Relaxed structures: amorphous Si70Zr16Sr14 oxynitride with 61% N

A learned potential made each cell by melting and quenching, and DFT then relaxed it at 0 K.

A cell of the glass, with its volume free (N36O23Si29Sr5Zr7), relaxed in r2SCAN+rVV10:
100
Lattice="10.7966 0 0 0 10.7966 0 0 0 10.7966" pbc="T T T"
N 10.785 0.038 0.258
O 4.041 5.605 0.445
Si 8.646 3.685 0.55
Zr 8.822 0.5 0.725
O 7.01 3.974 0.733
N 0.981 4.257 0.676
O 6.422 1.497 0.754
Si 1.598 0.343 0.891
Si 5.757 2.986 1.179
Si 5.834 10.749 1.196
N 9.974 5.856 1.444
N 2.236 9.676 1.575
N 1.988 1.775 1.723
N 9.455 3.201 1.929
N 7.261 10.149 1.894
N 4.703 8.096 1.984
Si 10.691 4.427 2.093
O 7.452 7.335 2.083
N 10.07 8.435 2.065
Zr 3.571 6.216 2.269
Si 1.033 8.587 2.326
Si 9.115 6.977 2.409
O 1.843 7.199 2.393
N 4.677 0.214 2.54
Si 3.737 9.453 2.502
O 9.632 0.395 2.643
N 5.288 2.892 2.76
Si 6.032 7.526 2.968
Si 9.887 9.695 3.207
Zr 2.986 2.304 3.339
N 5.372 6.036 3.426
Si 5.524 1.389 3.617
Si 7.233 10.02 3.601
N 3.101 4.39 3.749
N 0.666 9.549 3.755
N 0.368 4.616 3.878
N 8.988 6.475 4.032
Sr 9.282 2.168 4.143
N 3.434 9.06 4.152
O 8.656 9.461 4.236
N 6.947 0.756 4.276
N 6.204 8.77 4.274
Zr 5.222 4.36 4.537
N 2.232 0.98 4.847
Si 1.865 4.979 4.759
N 4.628 2.09 4.924
Si 9.946 5.449 4.857
O 2.191 6.607 4.947
O 7.008 3.251 5.041
Si 1.178 10.453 5.083
Si 4.806 9.22 5.228
Si 2.746 8.063 5.396
O 10.55 0.367 5.699
O 9.24 4.16 5.757
Si 3.6 1.117 5.867
Si 7.671 4.157 6.246
O 10.56 6.135 6.232
Sr 8.002 7.868 6.155
O 4.226 7.96 6.185
N 1.758 9.243 6.179
N 4.731 10.647 6.174
Zr 6.533 1.38 6.389
N 6.841 5.61 6.368
N 1.704 4.413 6.455
N 4.427 4.434 6.57
N 8.097 0.115 7.048
Si 9.74 10.508 7.03
O 3.2 2.057 7.183
N 9.978 8.884 7.195
Si 3.063 3.734 7.335
Si 5.625 5.196 7.424
Si 0.86 5.651 7.383
Si 0.792 8.592 7.443
N 7.451 3.112 7.559
N 1.585 7.099 7.797
O 10.572 0.578 8.266
Sr 9.901 2.991 8.308
O 6.524 8.937 8.291
N 6.073 0.939 8.49
Si 7.208 10.379 8.51
Sr 3.958 10.077 8.688
O 0.272 5.022 8.767
N 2.968 4.137 8.988
N 1.306 9.243 8.983
N 5.697 5.141 9.071
Zr 6.548 2.647 9.355
Si 1.94 7.662 9.419
Si 0.697 10.731 9.49
O 3.497 7.783 9.694
Si 4.307 4.674 9.92
O 8.126 10.425 9.859
N 2.066 0.904 9.987
O 9.28 4.678 10.199
O 8.495 2.329 10.3
O 0.902 6.885 10.421
Sr 5.823 7.678 10.41
Si 0.024 5.48 10.599
Zr 2.385 2.835 10.674
N 4.636 3.141 10.713
O 5.17 10.055 10.752

A cell of the glass, with its volume free (N36O23Si29Sr7Zr6), relaxed in r2SCAN+rVV10:
101
Lattice="10.9212 0 0 0 10.9212 0 0 0 10.9212" pbc="T T T"
Si 7.953 5.284 0.365
Sr 4.799 8.821 0.449
O 8.306 3.689 0.496
O 0.365 5.296 0.544
Sr 3.945 1.621 0.82
N 9.04 6.53 0.808
Si 7.063 2.604 1.038
O 7.245 8.505 1.014
O 2.698 6.237 1.228
Sr 10.434 2.899 1.432
Zr 8.048 10.51 1.405
O 5.764 10.813 1.408
N 5.653 3.332 1.506
Si 5.424 4.96 1.455
N 6.872 5.806 1.587
Si 10.477 6.146 1.654
Si 7.765 7.215 1.857
O 0.072 7.627 2.057
N 8.064 1.763 2.179
O 3.116 9.466 2.205
N 9.776 9.972 2.189
O 1.668 2.014 2.282
O 4.581 5.476 2.726
Si 3.019 5.843 2.815
N 10.286 5.136 2.989
Si 9.918 8.507 2.981
Si 5.634 10.631 3.02
Sr 1.198 10.598 3.065
N 2.184 4.448 3.449
N 8.361 7.725 3.371
O 4.743 0.987 3.481
N 5.351 8.953 3.455
Si 3.636 8.692 3.56
N 7.282 10.667 3.577
Si 1.898 2.743 3.709
N 2.814 7.187 3.812
Si 8.049 1.258 3.854
Si 0.621 4.961 4.086
O 10.655 8.438 4.413
O 9.601 1.49 4.495
O 0.409 3.247 4.508
Zr 7.058 8.865 4.705
N 2.381 1.543 4.816
N 3.099 9.411 5.014
Zr 4.453 1.567 5.433
N 7.157 1.761 5.353
N 0.691 5.896 5.445
Sr 9.097 6.146 5.377
Zr 1.432 7.883 5.388
O 6.84 4.607 5.564
Si 10.36 2.449 5.667
N 5.607 10.515 5.919
N 8.435 10.062 6.045
N 0.652 10.168 6.007
Si 7.627 3.226 6.122
Si 1.638 0.644 6.154
N 4.424 3.411 6.257
Si 4.087 9.819 6.311
Si 7.124 0.222 6.419
N 9.262 3.543 6.387
O 6.595 7.654 6.353
Si 10.029 9.784 6.678
N 0.562 1.871 6.823
Si 5.655 4.368 6.797
N 3.237 0.334 7.002
Sr 2.331 4.693 7.085
O 10.039 8.066 7.094
N 1.706 7.425 7.549
Si 5.516 7.448 7.537
N 4.201 8.529 7.476
O 6.885 3.456 7.618
N 5.256 5.718 7.793
N 7.152 0.558 8.049
Si 0.146 7.284 8.194
N 10.091 10.42 8.334
Si 2.8 8.298 8.489
Zr 9.013 3.891 8.723
N 10.46 5.808 8.716
Si 3.276 0.277 8.798
Si 8.669 0.374 8.906
Zr 0.386 1.702 8.987
N 9.18 1.943 9.05
N 2.159 9.831 9.007
O 6.07 7.565 9.131
O 2.49 1.594 9.349
Si 5.904 5.867 9.436
Si 0.486 9.879 9.469
N 4.735 0.022 9.609
Si 6.354 0.482 9.606
N 2.265 5.094 9.576
N 7.5 5.36 9.649
O 0.082 8.282 9.587
N 10.9 3.487 9.736
Sr 8.461 8.043 9.677
Si 0.631 5.021 9.857
O 3.268 7.551 9.883
N 7.821 10.526 10.201
O 0.325 0.165 10.529
O 6.564 1.84 10.561
Si 3.174 6.02 10.586
N 4.849 5.595 10.769

A cell of the glass, with its volume free (N36O23Si29Sr5Zr7), relaxed in r2SCAN+rVV10:
100
Lattice="10.8891 0 0 0 10.8891 0 0 0 10.8891" pbc="T T T"
Si 5.646 4.592 0.057
Si 3.79 9.974 0.115
Sr 8.605 6.074 0.207
O 5.941 6.119 0.388
O 3.727 8.423 0.63
O 9.756 3.793 0.85
N 7.243 10.302 0.927
Si 8.97 10.755 1.032
N 1.361 1.242 1.207
N 6.368 3.662 1.244
N 8.835 1.64 1.265
Zr 4.541 2.307 1.268
N 3.931 0.199 1.382
Zr 2.08 7.516 1.741
N 10.769 7.16 2.047
O 8.122 7.517 2.145
Si 7.292 2.632 2.152
Si 9.844 2.778 2.219
N 9.7 9.917 2.332
Sr 5.712 7.427 2.35
Si 6.419 10.78 2.432
N 6.108 1.525 2.531
N 3.056 3.054 2.632
Si 9.526 8.182 2.562
Si 1.823 1.81 2.73
O 1.188 4.917 2.684
O 2.487 9.145 2.786
N 3.386 6.277 2.89
Si 3.502 10.41 2.915
N 8.493 3.244 3.201
Si 2.758 4.61 3.182
N 0.223 2.322 3.316
Si 0.204 6.044 3.298
N 5.135 9.901 3.33
N 7.528 10.403 3.755
N 2.642 0.659 3.898
O 9.815 5.385 3.999
Si 9.184 10.145 3.968
N 1.143 6.997 4.424
N 9.557 8.446 4.377
Si 8.888 4.127 4.621
Si 2.829 6.607 4.579
Si 6.217 9.857 4.686
Si 10.641 1.916 4.932
N 2.975 4.886 4.922
N 9.886 0.312 5.089
N 6.471 8.28 5.234
O 7.767 5.065 5.288
Si 0.078 7.978 5.385
O 6.052 3.009 5.457
Si 2.654 0.926 5.629
N 3.602 7.75 5.576
N 9.69 3.095 5.684
Zr 8.174 6.961 5.656
O 5.916 0.2 5.752
O 3.821 2.12 5.855
N 1.051 1.408 6.009
Si 5.419 1.7 6.145
Zr 4.535 4.299 6.141
N 0.903 9.291 6.112
O 5.539 5.985 6.153
Si 5.213 7.58 6.19
Si 0.127 10.8 6.418
N 10.151 6.982 6.468
N 3.217 10.805 6.938
Sr 8.205 1.268 7.022
Zr 2.668 8.806 7.115
N 5.276 8.24 7.735
N 5.76 1.83 7.805
Sr 0.054 3.707 7.796
N 7.969 7.2 7.773
N 10.272 0.142 7.887
O 3.87 4.248 8.015
Si 9.691 7.151 8.09
O 2.019 7.244 8.33
Si 6.877 8.336 8.386
Zr 4.121 0.742 8.73
N 7.677 9.971 8.787
O 10.053 8.541 8.862
Si 9.452 10.049 8.991
N 10.398 5.979 9.091
Si 6.441 2.62 9.22
O 2.68 2.202 9.297
O 1.768 4.709 9.269
N 8.094 2.4 9.413
Si 3.133 3.809 9.429
O 6.277 4.261 9.436
Si 1.154 6.26 9.388
Sr 4.284 6.915 9.679
O 10.684 2.428 9.825
N 5.058 10.186 9.903
O 2.561 10.354 9.918
O 6.688 8.161 10.065
O 5.355 1.874 10.226
Zr 0.924 0.788 10.317
Si 6.677 9.845 10.258
N 9.887 10.604 10.534
Si 9.256 2.542 10.589
N 3.996 4.172 10.832
O 1.753 6.766 10.805

A cell of the glass, with its volume free (N36O24Si29Sr6Zr7), relaxed in r2SCAN+rVV10:
102
Lattice="10.9772 0 0 0 10.9772 0 0 0 10.9772" pbc="T T T"
O 0.177 4.81 0.099
Si 10.886 6.367 0.218
N 7.395 9.741 0.361
O 4.669 9.944 0.364
N 2.096 9.005 0.585
Si 3.125 10.387 0.585
Si 10.075 0.404 0.72
Si 4.792 6.457 0.7
N 10.307 9.662 0.836
N 6.077 7.48 0.868
Si 1.989 1.531 1.045
Zr 8.629 8.207 1.083
O 2.676 3.056 1.153
Sr 9.458 3.515 1.308
N 0.329 1.405 1.375
N 4.849 4.906 1.377
Si 0.69 8.899 1.612
N 0.179 7.202 1.734
O 8.979 0.83 1.926
N 2.913 0.396 2.027
Si 3.367 4.21 2.107
Sr 6.656 1.149 2.617
O 2.226 5.277 2.569
N 7.193 3.71 2.68
Si 5.757 4.59 2.873
N 9.153 8.146 3.091
N 0.908 9.723 3.064
Si 10.279 6.835 3.216
N 9.449 5.358 3.328
Zr 10.389 0.266 3.363
N 4.338 3.743 3.439
O 2.922 7.6 3.521
Si 2.18 10.787 3.486
Si 7.882 4.808 3.825
N 6.457 5.855 3.891
Si 2.149 6.211 3.909
O 0.655 3.514 4.064
O 7.393 10.028 4.101
N 1.165 0.846 4.475
N 0.517 6.626 4.546
N 5.311 8.496 4.496
Si 8.493 8.841 4.478
N 5.366 0.6 4.597
Si 3.628 8.501 4.708
O 9.428 1.291 4.819
N 3.08 10.127 4.758
O 9.752 9.825 5.04
Si 5.94 10.044 4.991
Si 1.329 2.44 5.074
Si 3.905 3.961 5.093
Si 6.356 7.172 5.072
Zr 10.252 4.542 5.239
N 3.017 5.457 5.175
N 8.312 4.075 5.316
N 2.926 2.639 5.532
N 7.877 7.761 5.52
Si 9.451 0.18 6.02
Zr 4.235 1.107 6.145
N 5.266 4.013 6.089
N 3.007 8.019 6.246
Si 0.26 6.994 6.315
Zr 1.568 10.112 6.286
O 0.292 2.871 6.403
O 7.983 0.04 6.601
O 9.936 6.087 6.631
N 5.726 6.844 6.64
Si 2.909 6.319 6.665
N 5.619 9.998 6.8
Zr 7.196 3.338 6.874
O 0.287 8.503 6.861
N 10.738 0.297 7.101
O 1.35 6.082 7.152
O 5.958 1.634 7.276
Si 5.33 5.299 7.271
Si 6.666 0.159 7.534
N 2.635 0.254 7.596
Si 10.688 1.914 7.679
Zr 4.611 8.298 7.79
N 9.099 2.456 8.046
N 3.832 5.781 7.965
Sr 8.048 7.009 7.972
N 6.643 4.713 8.232
O 0.902 2.075 8.827
Si 2.46 1.358 8.926
O 3.462 2.621 8.939
O 2.892 8.545 9.033
N 7.184 0.428 9.109
O 8.832 9.035 9.124
Sr 0.197 9.6 9.2
Sr 1.935 4.601 9.297
Si 8.399 1.742 9.439
O 5.828 8.573 9.372
Si 8.175 10.269 9.909
Sr 5.508 3.399 10.037
O 0.878 7.173 10.089
N 9.438 0.54 10.153
Si 2.442 7.775 10.384
N 2.481 0.68 10.543
O 7.783 2.739 10.539
N 3.389 6.509 10.861
O 9.304 6.716 10.862
Si 5.925 8.934 10.971

A cell of the glass, with its volume free (N36O22Si29Sr6Zr6), relaxed in r2SCAN+rVV10:
99
Lattice="10.8116 0 0 0 10.8116 0 0 0 10.8116" pbc="T T T"
Sr 2.821 4.729 0.062
O 2.426 9.262 0.106
N 6.894 2.082 0.231
Si 5.234 2.317 0.228
Si 0.098 3.693 0.165
N 6.396 6.701 0.428
N 3.647 6.898 0.39
Si 7.736 7.811 0.497
N 1.282 2.577 0.729
N 9.123 6.996 0.793
Si 8.118 2.957 1.081
N 0.933 7.657 1.125
O 0.202 4.984 1.225
Si 2.699 7.934 1.213
O 7.245 9.167 1.343
O 4.598 3.142 1.479
O 7.372 4.325 1.594
Si 10.505 6.529 1.589
Si 6.527 5.682 1.816
O 2.31 0.701 2.013
Si 1.755 2.232 2.318
O 8.916 2.351 2.391
O 6.22 0.806 2.596
N 5.024 5.392 2.743
N 2.842 8.487 2.742
Sr 0.693 9.775 2.841
Si 4.413 3.783 2.987
N 7.207 6.532 3.22
N 2.786 3.302 3.26
N 10.343 6.537 3.286
N 0.664 2.139 3.645
Si 9.797 1.826 3.658
Sr 7.292 9.59 3.713
O 9.573 0.213 3.861
Si 5.59 1.338 3.951
Si 5.652 6.401 4.027
Si 8.771 6.674 3.983
O 4.233 0.526 4.249
Si 3.362 8.292 4.239
N 5.301 3.037 4.264
O 4.997 7.911 4.275
Si 1.896 2.88 4.753
N 8.717 8.038 5.013
Zr 0.653 6.038 5.102
N 9.299 2.506 5.161
N 2.733 9.631 5.232
N 6.582 0.818 5.289
N 9.061 5.517 5.343
N 2.52 7.143 5.428
N 5.413 5.585 5.492
Si 3.425 0.336 5.636
N 1.438 4.294 5.583
Si 7.813 1.883 5.74
Si 5.648 3.901 5.753
N 2.446 1.695 5.943
Si 8.828 4.012 6.045
N 7.217 3.429 6.125
Sr 10.468 0.107 6.24
Si 8.963 7.003 6.341
Si 2.554 8.534 6.507
Zr 3.971 6.032 6.892
N 10.65 6.964 6.858
Si 6.401 0.325 7.019
N 4.503 0.023 7.09
O 8.156 0.937 7.051
N 4.707 3.804 7.269
N 3.927 8.101 7.367
O 1.303 9.174 7.353
N 6.64 9.535 7.541
O 9.38 3.81 7.557
Sr 0.832 3.058 7.728
N 7.988 7.06 7.673
Si 0.059 8.232 7.915
Si 4.998 9.205 8.081
N 9.581 9.365 8.126
O 6.204 1.472 8.249
Si 7.955 8.621 8.229
Zr 4.115 1.825 8.257
O 10.238 1.226 8.524
Si 5.532 4.446 8.734
N 4.836 5.99 8.892
O 2.306 1.626 9.001
Zr 8.191 2.23 9.006
O 7.075 4.136 8.972
Sr 9.116 5.584 9.356
O 0.584 7.694 9.352
Si 9.799 10.681 9.361
O 0.706 4.397 9.629
N 5.17 8.88 9.735
O 4.72 3.399 9.801
N 8.261 0.306 9.872
O 7.763 8.573 9.856
Si 4.982 7.203 10.244
N 4.452 0.914 10.479
N 0.196 10.259 10.487
Si 0.837 8.712 10.605
N 9.292 3.233 10.68
Zr 2.269 0.634 10.773
Zr 6.543 10.531 10.781

A cell of the glass, with its volume free (N36O23Si29Sr5Zr7), relaxed in r2SCAN+rVV10:
100
Lattice="10.7201 0 0 0 10.7201 0 0 0 10.7201" pbc="T T T"
N 5.557 10.316 0.05
N 9.905 8.916 0.216
O 9.034 4.052 0.329
Si 10.63 4.679 0.344
Si 9.454 7.288 0.577
Si 3.075 7.844 0.764
N 4.339 4.675 1.217
N 1.374 0.354 1.318
N 0.796 3.473 1.327
N 10.515 6.11 1.281
Si 5.956 4.136 1.401
O 9.653 1.309 1.47
Si 5.195 9.693 1.595
N 6.433 2.548 1.707
Si 0.463 1.772 1.84
O 2.379 6.682 1.783
O 6.205 8.358 1.816
N 3.544 9.144 1.773
O 8.78 7.656 2.096
Zr 9.83 9.939 2.127
Si 3.544 5.629 2.342
O 6.732 5.113 2.529
Si 2.233 9.986 2.517
N 5.345 0.023 2.933
Sr 8.604 3.446 2.911
Si 7.417 8.264 2.9
N 0.868 8.978 2.92
Si 6.061 1.572 3.044
Si 1.19 3.852 3.031
Zr 0.34 6.98 3.147
O 2.645 4.563 3.23
N 8.056 9.763 3.18
N 4.487 6.554 3.438
N 0.86 2.259 3.475
Si 6.041 5.909 3.783
O 7.493 1.472 3.968
N 2.639 10.687 4.001
N 10.094 0.275 4.1
N 4.8 2.077 4.067
N 0.342 4.912 4.075
N 7.099 7.184 4.21
Si 4.34 0.248 4.425
Si 8.384 0.081 4.477
O 2.114 7.247 4.588
O 9.813 7.386 4.704
O 5.714 4.688 4.806
Si 3.832 7.507 4.756
Si 0.028 1.626 4.917
N 4.458 9.011 5.123
Zr 1.139 9.789 5.143
Si 4.867 3.314 5.158
Si 8.376 6.786 5.327
N 9.64 2.81 5.392
Si 9.995 4.456 5.388
N 8.445 5.076 5.357
O 3.384 3.821 5.616
Zr 2.084 5.346 5.623
N 8.268 10.264 6.005
O 3.904 6.521 6.104
N 4.539 0.538 6.189
N 0.828 0.87 6.25
N 5.623 3.118 6.708
O 2.366 9.323 6.685
Si 4.032 9.679 6.673
N 0.176 4.945 6.77
Zr 7.991 3.11 6.933
O 8.245 7.246 6.885
Si 5.438 1.507 7.299
Si 8.291 0.186 7.5
Zr 4.532 4.893 7.456
N 7.063 1.341 7.737
N 2.471 5.142 7.659
O 9.482 1.511 7.843
Si 0.406 1.216 7.874
Zr 9.539 6.253 8.083
Si 1.078 4.315 8.161
N 4.517 9.39 8.266
O 1.163 2.632 8.376
N 8.268 4.416 8.416
Sr 2.489 7.587 8.449
O 10.567 8.024 8.438
O 5.521 6.146 8.602
O 4.719 1.399 8.799
N 8.467 9.931 8.849
N 0.511 10.656 9.137
Sr 6.547 8.237 9.26
Si 9.972 9.356 9.262
O 4.162 4.281 9.361
N 0.386 5.019 9.5
Si 4.514 10.579 9.461
O 3.007 0.268 10.043
Si 8.001 4.926 10.018
N 8.57 6.569 10.025
Si 4.901 5.549 10.176
Sr 7.575 1.303 10.363
Si 1.591 10.319 10.426
N 4.136 7.051 10.511
Sr 3.147 2.676 10.606
N 6.45 4.799 10.639
O 1.899 8.679 10.588
